Relaxed structures: Pm-3m MgAg(110) on Cmc21 Mg2PN3(100)

5 cells of MgAg(110) on 3 of Mg2PN3(100), with [1-10] along [001]; the film is strained by +2.9% and +0.9% in the plane and −1.5% along its normal. The learned potential PET-MAD placed the film on the substrate, for up to three pairs of terminations. DFT then relaxed up to 6 Å on each side of the interface, with the rest of the substrate held and the rest of the film rigid, and the same atoms of each slab alone.

The interface (25 Ag, 73 Mg, 72 N and 24 P atoms), relaxed in r2SCAN+rVV10:
194
Lattice="4.6866 0 0 0 16.9108 0 0 0 43.2" pbc="T T F"
Mg 2.381 1.897 7.028
Mg 0.037 3.744 7.029
Mg 2.381 7.534 7.028
Mg 0.037 9.381 7.029
Mg 2.381 13.171 7.028
Mg 0.037 15.018 7.029
N 4.471 1.73 7.133
N 2.129 3.909 7.134
N 4.471 7.367 7.133
N 2.129 9.546 7.134
N 4.471 13.004 7.133
N 2.129 15.183 7.134
N 1.771 0.615 8.523
P 0.104 0.933 8.499
P 2.447 4.706 8.501
N 4.113 5.025 8.524
N 1.771 6.251 8.523
P 0.104 6.57 8.499
P 2.447 10.343 8.501
N 4.113 10.662 8.524
N 1.771 11.888 8.523
P 0.104 12.207 8.499
P 2.447 15.98 8.501
N 4.113 16.299 8.524
N 4.456 1.713 9.889
N 2.111 3.925 9.889
N 4.456 7.35 9.889
N 2.111 9.562 9.889
N 4.456 12.987 9.889
N 2.111 15.199 9.889
Mg 2.335 1.876 10.117
Mg 4.677 3.761 10.115
Mg 2.335 7.513 10.117
Mg 4.677 9.398 10.115
Mg 2.335 13.15 10.117
Mg 4.677 15.035 10.115
Mg 4.679 0.936 11.79
Mg 2.336 4.701 11.79
Mg 4.679 6.573 11.79
Mg 2.336 10.337 11.79
Mg 4.679 12.21 11.79
Mg 2.336 15.974 11.79
N 2.107 1.11 12.013
N 4.45 4.527 12.013
N 2.107 6.747 12.013
N 4.45 10.164 12.013
N 2.107 12.383 12.013
N 4.45 15.801 12.013
P 2.444 1.905 13.376
N 4.107 2.199 13.376
N 1.763 3.438 13.376
P 0.101 3.732 13.376
P 2.444 7.542 13.376
N 4.107 7.836 13.376
N 1.763 9.075 13.376
P 0.101 9.368 13.376
P 2.444 13.179 13.376
N 4.107 13.473 13.376
N 1.763 14.712 13.376
P 0.101 15.005 13.376
N 2.107 1.11 14.739
N 4.45 4.527 14.739
N 2.107 6.747 14.739
N 4.45 10.164 14.739
N 2.107 12.383 14.739
N 4.45 15.801 14.739
Mg 4.679 0.936 14.961
Mg 2.336 4.701 14.961
Mg 4.679 6.573 14.961
Mg 2.336 10.337 14.961
Mg 4.679 12.21 14.961
Mg 2.336 15.974 14.961
Mg 2.336 1.882 16.64
Mg 4.679 3.755 16.64
Mg 2.336 7.519 16.64
Mg 4.679 9.392 16.64
Mg 2.336 13.156 16.64
Mg 4.679 15.029 16.64
N 4.45 1.709 16.862
N 2.107 3.928 16.862
N 4.45 7.346 16.862
N 2.107 9.565 16.862
N 4.45 12.983 16.862
N 2.107 15.202 16.862
N 1.763 0.62 18.225
P 0.101 0.913 18.225
P 2.444 4.724 18.225
N 4.107 5.017 18.225
N 1.763 6.257 18.225
P 0.101 6.55 18.225
P 2.444 10.361 18.225
N 4.107 10.654 18.225
N 1.763 11.894 18.225
P 0.101 12.187 18.225
P 2.444 15.998 18.225
N 4.107 16.291 18.225
N 4.45 1.709 19.588
N 2.107 3.928 19.588
N 4.45 7.346 19.588
N 2.107 9.565 19.588
N 4.45 12.983 19.588
N 2.107 15.202 19.588
Mg 2.328 1.875 19.834
Mg 4.681 3.752 19.788
Mg 2.332 7.525 19.816
Mg 4.677 9.399 19.803
Mg 2.328 13.159 19.831
Mg 4.684 15.021 19.781
Mg 4.668 0.921 21.514
Mg 2.342 4.742 21.453
Mg 4.675 6.611 21.512
Mg 2.332 10.38 21.477
Mg 4.663 12.263 21.537
Mg 2.335 15.959 21.488
N 4.452 4.568 21.645
N 4.464 15.772 21.645
N 4.451 10.2 21.678
N 2.103 1.102 21.774
N 2.107 6.78 21.751
N 2.103 12.423 21.78
N 4.111 2.262 23.049
N 1.763 3.502 23.032
P 0.098 3.795 23.018
P 2.449 1.973 23.097
P 2.447 7.61 23.097
N 4.111 7.897 23.09
N 1.762 9.139 23.073
P 0.095 9.436 23.062
N 4.099 13.532 23.143
N 1.753 14.755 23.132
P 0.086 15.081 23.078
P 2.441 13.229 23.15
N 4.431 4.653 24.336
N 4.419 16.014 24.322
N 4.433 10.298 24.381
N 2.128 1.265 24.53
N 2.114 6.865 24.506
N 2.118 12.415 24.535
Mg 2.326 4.773 24.592
Mg 2.333 10.373 24.643
Mg 2.349 16.098 24.614
Mg 4.679 1.079 24.676
Mg 4.665 6.66 24.712
Mg 4.662 12.318 24.731
Mg 2.245 7.789 26.433
Ag 4.612 3.743 26.532
Mg 2.254 1.852 26.583
Ag 4.625 9.57 26.614
Mg 2.246 12.591 26.634
Ag 4.577 13.934 27.208
Ag 4.577 0.031 27.281
Mg 2.246 4.96 27.549
Ag 4.579 6.757 27.471
Mg 2.23 15.432 27.552
Ag 2.26 10.166 28.211
Mg 4.598 2.053 29.024
Mg 4.591 11.801 29.059
Ag 2.253 0.431 29.358
Ag 2.244 6.976 29.38
Mg 4.594 8.692 29.367
Ag 2.243 13.458 29.415
Mg 4.592 5.114 29.525
Ag 2.254 3.364 29.614
Mg 4.585 15.349 29.56
Ag 4.59 0.105 31.691
Mg 2.247 1.796 31.691
Ag 4.59 3.487 31.691
Mg 2.247 5.178 31.691
Ag 4.59 6.87 31.691
Mg 2.247 8.561 31.691
Ag 4.59 10.252 31.691
Mg 2.247 11.943 31.691
Ag 4.59 13.634 31.691
Mg 2.247 15.325 31.691
Mg 4.59 1.796 33.918
Mg 4.59 5.178 33.918
Mg 4.59 8.56 33.918
Mg 4.59 11.942 33.918
Mg 4.59 15.324 33.918
Ag 2.247 0.105 33.982
Ag 2.247 3.487 33.982
Ag 2.247 6.87 33.982
Ag 2.247 10.252 33.982
Ag 2.247 13.634 33.982
Ag 4.587 0.105 36.087
Ag 4.587 3.488 36.087
Ag 4.587 6.87 36.087
Ag 4.587 10.252 36.087
Ag 4.587 13.634 36.087
Mg 2.245 1.795 36.282
Mg 2.245 5.178 36.282
Mg 2.245 8.56 36.282
Mg 2.245 11.942 36.282
Mg 2.245 15.324 36.282

The strained slab of Pm-3m MgAg(110) alone (25 Ag and 25 Mg atoms), relaxed in r2SCAN+rVV10:
50
Lattice="4.6866 0 0 0 16.9108 0 0 0 22.4" pbc="T T F"
Mg 2.252 1.797 6.552
Mg 2.252 5.18 6.552
Mg 2.251 8.562 6.552
Mg 2.25 11.943 6.55
Mg 2.25 15.325 6.553
Ag 4.594 0.107 6.747
Ag 4.595 3.488 6.748
Ag 4.595 6.869 6.747
Ag 4.593 10.255 6.747
Ag 4.593 13.631 6.747
Ag 2.25 0.106 8.887
Mg 4.594 1.797 8.944
Ag 2.25 3.489 8.887
Mg 4.594 5.18 8.944
Ag 2.251 6.871 8.887
Mg 4.594 8.562 8.943
Ag 2.251 10.253 8.887
Mg 4.593 11.943 8.945
Ag 2.251 13.634 8.887
Mg 4.593 15.325 8.943
Ag 4.59 0.107 11.206
Mg 2.247 1.798 11.206
Ag 4.59 3.489 11.206
Mg 2.247 5.18 11.206
Ag 4.59 6.871 11.206
Mg 2.247 8.562 11.206
Ag 4.59 10.253 11.206
Mg 2.247 11.944 11.206
Ag 4.59 13.635 11.206
Mg 2.247 15.326 11.206
Mg 4.59 1.797 13.433
Mg 4.59 5.179 13.433
Mg 4.59 8.561 13.433
Mg 4.59 11.944 13.433
Mg 4.59 15.326 13.433
Ag 2.247 0.107 13.498
Ag 2.247 3.489 13.498
Ag 2.247 6.871 13.498
Ag 2.247 10.253 13.498
Ag 2.247 13.635 13.498
Ag 4.587 0.107 15.603
Ag 4.587 3.489 15.603
Ag 4.587 6.871 15.603
Ag 4.587 10.253 15.603
Ag 4.587 13.635 15.603
Mg 2.245 1.797 15.798
Mg 2.245 5.179 15.798
Mg 2.245 8.561 15.798
Mg 2.245 11.943 15.798
Mg 2.245 15.325 15.798
